Relaxed structures: P63/mmc TaS2(0001) on P63/mmc MoS2(0001)

1 cell of TaS2(0001) on 1 of MoS2(0001), with [1-210] along [11-20]; the film is strained by −4.4% and −4.4% in the plane and +3.2% along its normal. The learned potential PET-MAD placed the film on the substrate, for up to three pairs of terminations. DFT then relaxed up to 6 Å on each side of the interface, with the rest of the substrate held and the rest of the film rigid, and the same atoms of each slab alone.

The interface (4 Mo, 12 S and 2 Ta atoms), relaxed in r2SCAN+rVV10:
18
Lattice="3.1748 0 0 -1.5874 2.7494 0 0 0 48" pbc="T T F"
S 1.586 0.918 6.998
Mo -0.002 1.833 8.553
S 1.585 0.918 10.109
S 0 1.833 13.159
Mo 1.587 0.916 14.715
S 0 1.833 16.27
S 1.587 0.916 19.36
Mo 0 1.833 20.916
S 1.587 0.916 22.471
S 0.004 1.828 25.519
Mo 1.592 0.911 27.074
S 0.004 1.827 28.624
S 0.005 0.002 31.618
Ta 1.589 0.92 33.217
S 0.005 0.002 34.818
S 0.016 1.834 37.782
Ta 1.603 0.916 39.379
S 0.016 1.832 40.985

The strained slab of P63/mmc TaS2(0001) alone (4 S and 2 Ta atoms), relaxed in r2SCAN+rVV10:
6
Lattice="3.1748 0 0 -1.5874 2.7494 0 0 0 23.04" pbc="T T F"
S 0.008 0.005 6.816
Ta 1.595 0.922 8.421
S 0.01 0.008 10.018
S 0.011 1.841 13.022
Ta 1.599 0.922 14.618
S 0.011 1.838 16.224
